Relaxed structures from a DFT study of an adlayer of SiH3 on Ni/Si-terminated NiSi(010) (axes b < a < c)

They can include metastable forms and reference structures, such as a clean host or a free molecule. Learned potentials proposed many of the starting structures, and made any amorphous part.

A slab (H18Ni40Si46), relaxed in rev-vdW-DF2 with the first 32 atoms held:
104
Lattice="11.2008 0 0 -5.6004 10.3126 0 0 0 22.5" pbc="T T F"
Ni 1.742 0.04 6
Ni 7.342 0.04 6
Si -0.473 0.931 6
Si 5.128 0.931 6
Ni 1.058 2.618 6
Ni 6.659 2.618 6
Si 3.273 3.509 6
Si 8.873 3.509 6
Ni 1.742 5.196 6
Ni 7.343 5.196 6
Si -0.473 6.087 6
Si 5.128 6.087 6
Ni 1.058 7.774 6
Ni 6.659 7.774 6
Si -2.328 8.666 6
Si 3.273 8.666 6
Si 2.328 1.647 7.682
Si 7.928 1.647 7.682
Ni -1.058 2.538 7.682
Ni 4.542 2.538 7.682
Si 0.473 4.225 7.682
Si 6.073 4.225 7.682
Ni -1.742 5.117 7.682
Ni 3.858 5.117 7.682
Si -3.273 6.803 7.682
Si 2.328 6.803 7.682
Ni -1.058 7.695 7.682
Ni 4.542 7.695 7.682
Si 0.473 9.382 7.682
Si 6.073 9.382 7.682
Ni -1.742 10.273 7.682
Ni 3.858 10.273 7.682
Ni 1.748 0.053 9.343
Si -0.426 0.939 9.32
Si 5.137 0.943 9.348
Si 3.267 3.492 9.349
Si 8.853 3.512 9.324
Si -0.432 6.075 9.32
Si 5.125 6.092 9.334
Ni 1.058 7.8 9.329
Ni 6.643 7.781 9.33
Si -2.36 8.677 9.308
Si 3.253 8.655 9.332
Ni 7.339 0.067 9.442
Ni 1.08 2.644 9.377
Ni 6.656 2.633 9.371
Ni 1.749 5.204 9.367
Ni 7.315 5.197 9.426
Ni -1.05 7.682 10.907
Ni 3.888 10.274 10.94
Ni -1.021 2.547 10.959
Ni -1.736 5.138 10.989
Ni 3.831 5.114 10.981
Si -3.31 6.827 11.04
Si 2.316 6.88 11.04
Ni 4.524 7.68 11.047
Si 6.128 9.305 11.046
Ni -1.73 10.247 10.987
Si 2.278 1.587 11.086
Si 7.993 1.732 11.09
Ni 4.492 2.502 11.087
Si 5.996 4.163 11.069
Si 0.454 4.275 11.07
Si 0.446 9.333 11.076
Ni 7.378 0.052 12.544
Si -0.361 0.819 12.524
Si 3.068 3.499 12.57
Ni 7.35 5.183 12.553
Si 5.227 6.066 12.625
Si -2.349 8.526 12.583
Si 5.213 0.947 12.686
Ni 0.958 2.653 12.721
Si 8.991 3.603 12.7
Ni 1.711 5.335 12.669
Si -0.496 6.19 12.665
Ni -3.804 10.311 12.662
Ni 6.765 2.669 12.756
Ni 6.669 7.793 12.792
Si 3.528 8.921 12.788
Ni 1.24 7.837 12.853
H 2.127 6.536 13.689
H 3.954 3.683 13.949
Si 3.522 5.367 14.081
H 2.172 0.507 14.221
H 0.835 2.856 14.321
H 6.296 2.741 14.359
H 6.587 7.906 14.379
Si 3.73 0.504 14.508
Si -0.754 3.159 14.517
H 0.719 8.159 14.5
Si 6.94 4.217 14.574
Si 5.101 8.593 14.552
Si 1.5 9.542 14.634
H 9.988 1.929 15.243
H -1.682 9.499 15.194
H 5.849 4.825 15.408
H 5.435 9.754 15.437
H 6.147 0.025 15.478
H -0.601 4.271 15.511
H 4.544 7.536 15.469
H 3.787 1.583 15.562
H 8.046 3.942 15.552
H 3.382 5.234 15.57
H 2.614 9.203 15.583

A slab (H18Ni40Si46), relaxed in rev-vdW-DF2 with the first 32 atoms held:
104
Lattice="11.2008 0 0 -5.6004 10.3126 0 0 0 22.5" pbc="T T F"
Ni 1.742 0.04 6
Ni 7.342 0.04 6
Si -0.473 0.931 6
Si 5.128 0.931 6
Ni 1.058 2.618 6
Ni 6.659 2.618 6
Si 3.273 3.509 6
Si 8.873 3.509 6
Ni 1.742 5.196 6
Ni 7.343 5.196 6
Si -0.473 6.087 6
Si 5.128 6.087 6
Ni 1.058 7.774 6
Ni 6.659 7.774 6
Si -2.328 8.666 6
Si 3.273 8.666 6
Si 2.328 1.647 7.682
Si 7.928 1.647 7.682
Ni -1.058 2.538 7.682
Ni 4.542 2.538 7.682
Si 0.473 4.225 7.682
Si 6.073 4.225 7.682
Ni -1.742 5.117 7.682
Ni 3.858 5.117 7.682
Si -3.273 6.803 7.682
Si 2.328 6.803 7.682
Ni -1.058 7.695 7.682
Ni 4.542 7.695 7.682
Si 0.473 9.382 7.682
Si 6.073 9.382 7.682
Ni -1.742 10.273 7.682
Ni 3.858 10.273 7.682
Si -0.458 0.944 9.345
Si 5.165 0.93 9.315
Si 3.265 3.522 9.325
Si 8.859 3.518 9.339
Si -0.458 6.089 9.328
Si 5.132 6.099 9.348
Si -2.339 8.641 9.34
Si 3.271 8.65 9.346
Ni 1.743 0.038 9.415
Ni 7.35 0.038 9.354
Ni 1.063 2.643 9.407
Ni 6.663 2.652 9.361
Ni 1.735 5.205 9.362
Ni 7.331 5.222 9.396
Ni 1.065 7.773 9.351
Ni 6.646 7.793 9.366
Si 7.918 1.641 11.013
Si 2.415 1.653 11.018
Ni -1.085 2.544 11.046
Ni 4.586 2.546 10.966
Ni -1.744 5.132 10.995
Ni 3.861 5.114 11.025
Ni -1.058 7.654 11.04
Si 0.501 9.308 11.026
Ni -1.714 10.244 10.984
Ni 3.861 10.268 11.002
Si 0.464 4.272 11.096
Si 6.048 4.285 11.098
Si 2.276 6.745 11.066
Si -3.266 6.866 11.065
Ni 4.53 7.675 11.056
Si 6.036 9.335 11.086
Si 5.232 0.884 12.489
Ni 1.109 2.655 12.489
Ni 1.771 0.045 12.574
Si 3.2 3.485 12.617
Si 8.75 3.514 12.569
Si 3.165 8.617 12.569
Ni 7.356 0.079 12.651
Si -0.354 0.977 12.652
Ni 6.631 2.664 12.71
Ni 7.325 5.3 12.718
Si -0.357 6.048 12.67
Si 5.105 6.191 12.739
Ni 1.047 7.812 12.749
Ni 1.811 5.246 12.802
Ni 6.81 7.82 12.833
Si -2.162 8.807 12.753
H -3.439 6.394 13.832
H 7.663 0.988 13.917
H 4.385 1.077 13.914
H -1.597 3.636 13.947
H 4.018 8.892 13.97
Si 9.182 0.215 14.116
Si -2.035 5.355 14.127
Si 4.721 2.694 14.192
H 6.284 3.242 14.181
H 0.911 8.01 14.344
H 1.924 5.321 14.394
H 6.243 8.061 14.412
Si 3.487 5.896 14.486
Si -0.602 8.56 14.547
Si -4.201 9.476 14.621
H 3.26 7.104 15.356
H -0.314 9.777 15.382
H 4.004 4.858 15.452
H -1.073 7.517 15.524
H -5.253 10.128 15.472
H 9.118 0.082 15.612
H -2.062 5.131 15.612
H -3.121 9.116 15.605
H 4.595 2.474 15.674

A slab (H21Ni40Si47), relaxed in rev-vdW-DF2 with the first 32 atoms held:
108
Lattice="11.2008 0 0 -5.6004 10.3126 0 0 0 22.5" pbc="T T F"
Ni 1.742 0.04 6
Ni 7.342 0.04 6
Si -0.473 0.931 6
Si 5.128 0.931 6
Ni 1.058 2.618 6
Ni 6.659 2.618 6
Si 3.273 3.509 6
Si 8.873 3.509 6
Ni 1.742 5.196 6
Ni 7.343 5.196 6
Si -0.473 6.087 6
Si 5.128 6.087 6
Ni 1.058 7.774 6
Ni 6.659 7.774 6
Si -2.328 8.666 6
Si 3.273 8.666 6
Si 2.328 1.647 7.682
Si 7.928 1.647 7.682
Ni -1.058 2.538 7.682
Ni 4.542 2.538 7.682
Si 0.473 4.225 7.682
Si 6.073 4.225 7.682
Ni -1.742 5.117 7.682
Ni 3.858 5.117 7.682
Si -3.273 6.803 7.682
Si 2.328 6.803 7.682
Ni -1.058 7.695 7.682
Ni 4.542 7.695 7.682
Si 0.473 9.382 7.682
Si 6.073 9.382 7.682
Ni -1.742 10.273 7.682
Ni 3.858 10.273 7.682
Si -0.463 0.941 9.346
Si 5.142 0.894 9.337
Si 3.236 3.502 9.314
Si 8.871 3.518 9.342
Ni 1.744 5.196 9.341
Si -0.452 6.071 9.345
Si 5.135 6.125 9.341
Si -2.348 8.685 9.336
Si 3.259 8.653 9.337
Ni 7.338 0.046 9.363
Ni 1.729 0.057 9.397
Ni 1.055 2.629 9.386
Ni 6.658 2.617 9.35
Ni 7.35 5.235 9.365
Ni 1.068 7.777 9.357
Ni 6.66 7.821 9.394
Ni 4.531 2.506 10.931
Si 6.003 4.237 10.923
Si 7.966 1.706 11.04
Ni -1.753 5.116 11.013
Ni 3.855 5.107 11.005
Ni -1.043 7.687 10.968
Ni 3.825 10.277 10.977
Si 2.322 1.599 11.106
Ni -1.039 2.559 11.07
Si 0.538 4.196 11.1
Si 2.267 6.727 11.069
Si -3.243 6.851 11.098
Ni 4.523 7.703 11.052
Si 0.495 9.347 11.056
Si 6.05 9.396 11.143
Ni -1.746 10.254 11.073
Ni 7.179 5.227 12.524
Si 3.121 8.638 12.53
Si 5.245 0.932 12.557
Ni 6.65 2.738 12.603
Si 3.231 3.504 12.598
Si -0.411 5.998 12.586
Ni 7.358 0.13 12.675
Si -0.494 0.983 12.652
Si 8.858 3.595 12.674
Si 5.035 6.199 12.739
Ni 1.008 7.781 12.705
Si -2.283 8.709 12.719
Ni 1.125 2.598 12.753
Ni 1.774 5.224 12.784
Ni 6.725 7.788 12.761
Ni 1.626 0.034 12.921
H 6.348 3.98 13.591
H 4.42 1.147 13.952
H 3.951 8.898 13.965
Si 4.915 2.816 14.071
Si 9.144 0.19 14.208
H 7.525 0.649 14.157
H 0.912 2.981 14.308
H 6.466 7.472 14.312
H 0.807 8.075 14.302
H 1.956 5.431 14.382
Si 3.483 5.956 14.548
Si -0.775 8.296 14.52
Si 1.519 1.482 14.744
Si -4.339 9.028 14.753
Si -2.02 3.793 15.006
H -1.139 7.085 15.324
H 8.184 4.834 15.429
H 3.24 7.183 15.382
H 2.746 1.863 15.519
H -0.67 4.203 15.498
H 3.967 4.925 15.53
H -0.666 9.463 15.466
H 5.067 2.687 15.558
H 5.648 9.224 15.607
H 9.176 0.021 15.698
H 8.796 2.523 15.714
H -3.237 8.71 15.722
H 0.459 1.278 15.787

A slab (H21Ni40Si47), relaxed in rev-vdW-DF2 with the first 32 atoms held:
108
Lattice="11.2008 0 0 -5.6004 10.3126 0 0 0 22.5" pbc="T T F"
Ni 1.742 0.04 6
Ni 7.342 0.04 6
Si -0.473 0.931 6
Si 5.128 0.931 6
Ni 1.058 2.618 6
Ni 6.659 2.618 6
Si 3.273 3.509 6
Si 8.873 3.509 6
Ni 1.742 5.196 6
Ni 7.343 5.196 6
Si -0.473 6.087 6
Si 5.128 6.087 6
Ni 1.058 7.774 6
Ni 6.659 7.774 6
Si -2.328 8.666 6
Si 3.273 8.666 6
Si 2.328 1.647 7.682
Si 7.928 1.647 7.682
Ni -1.058 2.538 7.682
Ni 4.542 2.538 7.682
Si 0.473 4.225 7.682
Si 6.073 4.225 7.682
Ni -1.742 5.117 7.682
Ni 3.858 5.117 7.682
Si -3.273 6.803 7.682
Si 2.328 6.803 7.682
Ni -1.058 7.695 7.682
Ni 4.542 7.695 7.682
Si 0.473 9.382 7.682
Si 6.073 9.382 7.682
Ni -1.742 10.273 7.682
Ni 3.858 10.273 7.682
Ni 1.747 0.041 9.329
Si -0.434 0.937 9.326
Si 5.136 0.939 9.338
Si 3.262 3.491 9.336
Si 8.854 3.507 9.334
Si -0.442 6.075 9.315
Si 5.152 6.1 9.333
Ni 1.054 7.794 9.339
Si -2.359 8.652 9.303
Si 3.26 8.667 9.339
Ni 7.333 0.066 9.439
Ni 1.071 2.632 9.351
Ni 6.651 2.645 9.361
Ni 1.744 5.207 9.383
Ni 7.33 5.205 9.441
Ni 6.66 7.79 9.376
Ni 3.854 5.114 10.947
Ni -1.075 7.67 10.945
Ni 3.876 10.282 10.947
Ni -1.048 2.533 10.998
Ni 4.515 2.508 11.05
Si 0.485 4.186 11.05
Ni -1.732 5.107 11
Si 2.378 6.895 11.015
Si 0.409 9.341 11.049
Ni -1.764 10.235 10.975
Si 2.272 1.575 11.055
Si 7.975 1.722 11.066
Si 6.038 4.157 11.13
Si -3.283 6.822 11.104
Ni 4.542 7.704 11.054
Si -5.089 9.37 11.066
Ni 7.297 0.084 12.531
Si 3.127 3.487 12.535
Si -0.344 6.094 12.472
Si -0.414 0.843 12.588
Ni 7.366 5.206 12.622
Ni 1.787 5.312 12.618
Si 5.241 6.064 12.613
Si -2.397 8.637 12.62
Ni 1.786 0.07 12.744
Si 5.086 0.953 12.657
Ni 1.022 2.626 12.702
Ni 6.799 2.593 12.786
Si 8.964 3.627 12.788
Ni 1.164 7.822 12.784
Ni 6.628 7.836 12.757
Si 3.385 8.909 12.785
H 2.048 6.501 13.678
H 4.077 3.733 13.892
H -1.143 6.226 13.903
Si 3.563 5.338 14.076
H 0.661 8.594 14.106
Si -0.822 7.883 14.175
H 1.97 0.36 14.322
H 0.927 2.863 14.289
H 6.444 8.076 14.358
Si 3.545 0.735 14.492
H 6.563 2.603 14.478
Si -0.606 3.338 14.531
Si 7.231 1.12 14.569
Si 4.936 8.612 14.568
Si 7.493 5.286 14.921
H 3.394 1.972 15.333
H -0.296 4.585 15.311
H 8.46 1.303 15.396
H 6.212 0.51 15.491
H -0.979 2.283 15.519
H 6.119 5.18 15.53
H -3.135 6.562 15.479
H 4.416 7.516 15.463
H 5.193 9.775 15.48
H -1.683 9.963 15.464
H 8.276 4.207 15.63
H 3.404 5.189 15.56
H -0.903 7.636 15.652

A slab (H21Ni40Si47), relaxed in rev-vdW-DF2 with the first 32 atoms held:
108
Lattice="11.2008 0 0 -5.6004 10.3126 0 0 0 22.5" pbc="T T F"
Ni 1.742 0.04 6
Ni 7.342 0.04 6
Si -0.473 0.931 6
Si 5.128 0.931 6
Ni 1.058 2.618 6
Ni 6.659 2.618 6
Si 3.273 3.509 6
Si 8.873 3.509 6
Ni 1.742 5.196 6
Ni 7.343 5.196 6
Si -0.473 6.087 6
Si 5.128 6.087 6
Ni 1.058 7.774 6
Ni 6.659 7.774 6
Si -2.328 8.666 6
Si 3.273 8.666 6
Si 2.328 1.647 7.682
Si 7.928 1.647 7.682
Ni -1.058 2.538 7.682
Ni 4.542 2.538 7.682
Si 0.473 4.225 7.682
Si 6.073 4.225 7.682
Ni -1.742 5.117 7.682
Ni 3.858 5.117 7.682
Si -3.273 6.803 7.682
Si 2.328 6.803 7.682
Ni -1.058 7.695 7.682
Ni 4.542 7.695 7.682
Si 0.473 9.382 7.682
Si 6.073 9.382 7.682
Ni -1.742 10.273 7.682
Ni 3.858 10.273 7.682
Si -0.455 0.938 9.337
Si 5.154 0.926 9.32
Ni 6.658 2.65 9.35
Si 3.265 3.519 9.33
Si 8.855 3.522 9.329
Si -0.457 6.083 9.329
Si -2.345 8.646 9.335
Si 3.269 8.649 9.346
Ni 1.741 0.048 9.412
Ni 7.341 0.032 9.354
Ni 1.063 2.64 9.4
Ni 1.735 5.201 9.369
Ni 7.336 5.225 9.388
Si 5.131 6.102 9.352
Ni 1.063 7.77 9.352
Ni 6.648 7.795 9.375
Si 7.917 1.641 10.983
Ni -1.073 2.532 11.029
Ni 4.587 2.541 10.963
Ni -1.741 5.126 10.995
Ni 3.874 5.111 11.033
Ni -1.063 7.653 11.027
Si 0.481 9.314 11.025
Ni -1.738 10.249 10.989
Ni 3.859 10.273 10.993
Si 2.389 1.676 11.056
Si 0.475 4.245 11.102
Si 6.062 4.268 11.086
Si 2.285 6.752 11.066
Si -3.263 6.852 11.078
Ni 4.523 7.687 11.064
Si 6.021 9.368 11.08
Si 5.198 0.877 12.503
Si 8.761 3.506 12.539
Ni 1.751 0.045 12.587
Ni 7.336 0.098 12.634
Si 3.211 3.494 12.621
Si 3.149 8.641 12.575
Si -0.36 1.025 12.707
Ni 6.65 2.629 12.726
Ni 1.098 2.681 12.651
Ni 1.787 5.241 12.743
Ni 7.327 5.273 12.725
Si -0.374 6.053 12.656
Si 5.115 6.175 12.722
Si -2.202 8.781 12.739
Ni 1.032 7.814 12.751
Ni 6.757 7.831 12.769
H 7.63 1.198 13.755
H 4.344 1.073 13.905
H -1.625 3.607 13.942
H 7.756 6.17 13.995
H 4.029 8.93 13.953
Si 9.125 0.243 14.093
H 6.273 3.435 14.065
Si 4.761 2.701 14.171
Si -1.999 5.32 14.163
H 2.114 5.569 14.348
H 0.893 8.008 14.345
H 6.221 7.977 14.36
Si -0.638 8.535 14.534
Si 3.638 5.957 14.581
Si -4.251 9.399 14.606
Si 0.806 2.823 14.933
H 3.488 7.183 15.439
H -0.364 9.755 15.367
H 0.575 4.209 15.477
H 4.082 4.872 15.525
H -1.098 7.485 15.508
H -5.324 10.013 15.456
H 8.985 0.104 15.582
H -0.323 2.044 15.569
H 2.04 2.333 15.649
H -1.99 5.064 15.641
H -3.169 9.036 15.586
H 4.729 2.46 15.652

A slab (H21Ni40Si47), relaxed in rev-vdW-DF2 with the first 32 atoms held:
108
Lattice="11.2008 0 0 -5.6004 10.3126 0 0 0 22.5" pbc="T T F"
Ni 1.742 0.04 6
Ni 7.342 0.04 6
Si -0.473 0.931 6
Si 5.128 0.931 6
Ni 1.058 2.618 6
Ni 6.659 2.618 6
Si 3.273 3.509 6
Si 8.873 3.509 6
Ni 1.742 5.196 6
Ni 7.343 5.196 6
Si -0.473 6.087 6
Si 5.128 6.087 6
Ni 1.058 7.774 6
Ni 6.659 7.774 6
Si -2.328 8.666 6
Si 3.273 8.666 6
Si 2.328 1.647 7.682
Si 7.928 1.647 7.682
Ni -1.058 2.538 7.682
Ni 4.542 2.538 7.682
Si 0.473 4.225 7.682
Si 6.073 4.225 7.682
Ni -1.742 5.117 7.682
Ni 3.858 5.117 7.682
Si -3.273 6.803 7.682
Si 2.328 6.803 7.682
Ni -1.058 7.695 7.682
Ni 4.542 7.695 7.682
Si 0.473 9.382 7.682
Si 6.073 9.382 7.682
Ni -1.742 10.273 7.682
Ni 3.858 10.273 7.682
Ni 1.748 0.04 9.335
Si -0.438 0.926 9.325
Si 5.13 0.933 9.349
Si 3.259 3.484 9.337
Si 8.847 3.501 9.328
Si -0.45 6.092 9.325
Si 5.148 6.107 9.329
Si -2.336 8.667 9.321
Si 3.261 8.676 9.334
Ni 7.329 0.067 9.428
Ni 1.069 2.626 9.352
Ni 6.653 2.628 9.37
Ni 1.743 5.201 9.371
Ni 7.329 5.207 9.435
Ni 1.051 7.809 9.354
Ni 6.668 7.794 9.367
Ni 3.845 5.105 10.947
Ni -1.041 2.517 10.968
Si 0.471 4.186 11.039
Ni -1.746 5.109 10.998
Si 2.392 6.878 10.974
Ni -1.055 7.706 10.979
Ni 4.542 7.709 11.043
Ni -1.74 10.254 11.016
Ni 3.869 10.277 10.966
Si 2.269 1.574 11.061
Si 7.962 1.707 11.108
Ni 4.502 2.496 11.063
Si 6.009 4.153 11.069
Si -3.276 6.844 11.09
Si -5.086 9.367 11.064
Si 0.437 9.386 11.105
Si -0.349 6.119 12.443
Si 3.11 3.482 12.547
Ni 7.355 5.175 12.544
Si -0.412 0.836 12.585
Ni 1.766 5.312 12.605
Si 5.236 6.069 12.596
Si -2.413 8.62 12.618
Ni 1.78 0.067 12.747
Ni 7.321 0.085 12.651
Si 5.165 0.984 12.723
Ni 1.003 2.627 12.71
Si 8.997 3.589 12.721
Ni 1.215 7.816 12.668
Ni 6.773 2.662 12.785
Ni 6.613 7.833 12.76
Si 3.388 8.899 12.815
H 2.07 6.553 13.612
H 4.022 3.73 13.915
H -1.129 6.245 13.985
Si 3.537 5.359 14.055
H 1.988 0.354 14.33
H 0.909 2.877 14.301
H 6.265 2.818 14.382
H 6.518 7.951 14.35
Si 3.561 0.722 14.485
Si -0.653 3.265 14.511
Si -1.238 7.794 14.451
H 0.253 8.133 14.455
Si 4.997 8.553 14.548
Si 6.966 4.262 14.585
Si 7.497 0.11 14.954
H 3.422 1.901 15.413
H -1.052 2.158 15.43
H -0.435 4.493 15.353
H 5.892 4.911 15.413
H -1.658 9.891 15.399
H 8.394 1.175 15.496
H 3.359 5.235 15.539
H 4.49 7.463 15.454
H 5.306 9.705 15.457
H 6.159 0.36 15.597
H 8.066 3.96 15.565
H 2.355 9.151 15.629
H -1.75 7.564 15.846

A slab (H24Ni40Si48), relaxed in rev-vdW-DF2 with the first 32 atoms held:
112
Lattice="11.2008 0 0 -5.6004 10.3126 0 0 0 22.5" pbc="T T F"
Ni 1.742 0.04 6
Ni 7.342 0.04 6
Si -0.473 0.931 6
Si 5.128 0.931 6
Ni 1.058 2.618 6
Ni 6.659 2.618 6
Si 3.273 3.509 6
Si 8.873 3.509 6
Ni 1.742 5.196 6
Ni 7.343 5.196 6
Si -0.473 6.087 6
Si 5.128 6.087 6
Ni 1.058 7.774 6
Ni 6.659 7.774 6
Si -2.328 8.666 6
Si 3.273 8.666 6
Si 2.328 1.647 7.682
Si 7.928 1.647 7.682
Ni -1.058 2.538 7.682
Ni 4.542 2.538 7.682
Si 0.473 4.225 7.682
Si 6.073 4.225 7.682
Ni -1.742 5.117 7.682
Ni 3.858 5.117 7.682
Si -3.273 6.803 7.682
Si 2.328 6.803 7.682
Ni -1.058 7.695 7.682
Ni 4.542 7.695 7.682
Si 0.473 9.382 7.682
Si 6.073 9.382 7.682
Ni -1.742 10.273 7.682
Ni 3.858 10.273 7.682
Si -0.432 0.929 9.329
Si 5.144 0.91 9.329
Si 3.232 3.52 9.31
Si 5.149 6.121 9.329
Si 3.239 8.643 9.318
Ni 1.749 0.046 9.402
Ni 7.338 0.045 9.367
Ni 1.057 2.633 9.377
Ni 6.669 2.635 9.352
Si 8.895 3.532 9.359
Ni 1.724 5.205 9.361
Ni 7.36 5.227 9.362
Si -0.49 6.08 9.369
Ni 1.035 7.771 9.351
Ni 6.669 7.813 9.401
Si -2.33 8.661 9.36
Ni 4.548 2.541 10.915
Si 8.001 1.692 10.997
Si 6.036 4.283 10.979
Ni 3.86 5.135 10.994
Ni 4.524 7.697 11.006
Si 0.485 9.326 11.035
Ni 3.87 10.256 10.951
Si 2.336 1.623 11.085
Ni -1.015 2.525 11.066
Si 0.527 4.189 11.113
Ni -1.741 5.113 11.085
Si -3.28 6.816 11.098
Si 2.263 6.756 11.063
Ni -1.078 7.692 11.084
Ni -1.765 10.249 11.054
Si 6.113 9.342 11.176
Si 5.244 0.946 12.478
Si 3.153 8.63 12.507
Ni 7.356 0.117 12.618
Si -0.435 0.934 12.632
Ni 6.675 2.693 12.564
Si 3.246 3.523 12.573
Si -0.359 6.06 12.589
Si 8.885 3.527 12.704
Ni 7.22 5.204 12.704
Si 5.063 6.229 12.71
Ni 1.138 2.607 12.751
Ni 1.782 5.241 12.782
Ni 1.035 7.832 12.767
Ni 1.703 0.06 12.913
Si -2.1 8.828 12.894
Ni 6.897 7.777 12.99
H 6.32 3.775 13.689
H 7.675 1.01 13.902
H 4.436 1.175 13.892
H 3.984 8.836 13.901
H -1.353 6.191 14.001
Si 9.133 0.157 14.13
Si 4.907 2.803 14.062
H 7.72 5.089 14.244
H 0.873 3.002 14.305
Si -2.903 6.596 14.277
H 2.003 5.422 14.387
H 6.167 7.746 14.396
H 1.088 8.003 14.357
Si 3.531 5.951 14.527
Si -0.37 8.719 14.593
Si 1.668 1.579 14.72
Si -4.431 9.291 14.815
Si 9.308 3.361 15.055
H 0.03 9.983 15.295
H 2.927 1.999 15.413
H 3.305 7.17 15.381
H 9.934 2.09 15.529
H 5.081 2.646 15.544
H 4.037 4.91 15.49
H -1.04 4.469 15.601
H 5.5 9.512 15.572
H 3.38 10.194 15.596
H 7.976 3.421 15.743
H -0.802 7.803 15.704
H -2.959 6.691 15.769
H 0.751 1.336 15.886
H -3.418 8.984 15.878

A slab (H24Ni40Si48), relaxed in rev-vdW-DF2 with the first 32 atoms held:
112
Lattice="11.2008 0 0 -5.6004 10.3126 0 0 0 22.5" pbc="T T F"
Ni 1.742 0.04 6
Ni 7.342 0.04 6
Si -0.473 0.931 6
Si 5.128 0.931 6
Ni 1.058 2.618 6
Ni 6.659 2.618 6
Si 3.273 3.509 6
Si 8.873 3.509 6
Ni 1.742 5.196 6
Ni 7.343 5.196 6
Si -0.473 6.087 6
Si 5.128 6.087 6
Ni 1.058 7.774 6
Ni 6.659 7.774 6
Si -2.328 8.666 6
Si 3.273 8.666 6
Si 2.328 1.647 7.682
Si 7.928 1.647 7.682
Ni -1.058 2.538 7.682
Ni 4.542 2.538 7.682
Si 0.473 4.225 7.682
Si 6.073 4.225 7.682
Ni -1.742 5.117 7.682
Ni 3.858 5.117 7.682
Si -3.273 6.803 7.682
Si 2.328 6.803 7.682
Ni -1.058 7.695 7.682
Ni 4.542 7.695 7.682
Si 0.473 9.382 7.682
Si 6.073 9.382 7.682
Ni -1.742 10.273 7.682
Ni 3.858 10.273 7.682
Si 5.153 0.914 9.326
Si -0.462 0.962 9.347
Si 3.251 3.501 9.317
Ni 1.738 5.187 9.34
Si 5.141 6.104 9.332
Ni 1.06 7.765 9.348
Si -2.353 8.673 9.326
Si 3.25 8.655 9.324
Ni 1.735 0.062 9.378
Ni 7.342 0.056 9.362
Ni 1.061 2.637 9.385
Ni 6.669 2.644 9.352
Si 8.884 3.518 9.36
Ni 7.343 5.223 9.406
Si -0.461 6.056 9.353
Ni 6.659 7.81 9.379
Ni 4.561 2.522 10.939
Si 7.978 1.728 11.039
Si 6.016 4.268 11.04
Ni 3.848 5.105 10.99
Ni -1.046 7.668 10.961
Ni 4.533 7.689 11.019
Si 0.484 9.328 11.023
Ni -1.758 10.245 11.035
Ni 3.834 10.281 10.958
Si 2.343 1.619 11.082
Ni -1.061 2.574 11.12
Si 0.539 4.181 11.111
Ni -1.753 5.107 11.057
Si 2.265 6.723 11.055
Si -3.242 6.848 11.08
Si 6.047 9.415 11.094
Si 5.25 0.908 12.476
Si 3.113 8.623 12.477
Ni 7.366 0.112 12.614
Si -0.445 0.956 12.631
Ni 6.655 2.698 12.605
Si 3.275 3.507 12.6
Si -0.385 5.995 12.579
Ni 7.214 5.306 12.669
Si 5.062 6.176 12.717
Ni 1.003 7.786 12.692
Ni 6.725 7.837 12.688
Si -2.262 8.713 12.704
Ni 1.16 2.597 12.765
Si 8.812 3.652 12.826
Ni 1.792 5.214 12.78
Ni 1.701 0.062 12.851
H 3.942 8.822 13.898
H 4.539 1.132 13.963
H 5.921 7.892 14.04
H 7.607 0.723 14.056
Si 9.173 0.127 14.156
Si 4.877 2.773 14.178
H 6.526 2.831 14.159
H 1.011 2.961 14.331
H 0.833 8.096 14.286
H 1.907 5.461 14.356
Si 3.467 5.947 14.51
Si -0.751 8.313 14.506
Si 1.669 1.459 14.711
Si -4.364 9.109 14.681
Si 6.946 5.598 14.974
Si -1.662 3.41 15.073
H -1.101 7.108 15.32
H 3.237 7.18 15.338
H 2.953 1.797 15.396
H -1.093 2.06 15.357
H -0.649 9.49 15.442
H -0.67 4.432 15.531
H 3.89 4.894 15.491
H 6.467 4.34 15.637
H -2.956 5.975 15.626
H 5.964 6.575 15.567
H -3.305 8.547 15.583
H 5.685 9.38 15.598
H 3.522 10.195 15.635
H 4.832 2.664 15.672
H 0.74 1.262 15.865
H 8.345 3.451 15.968
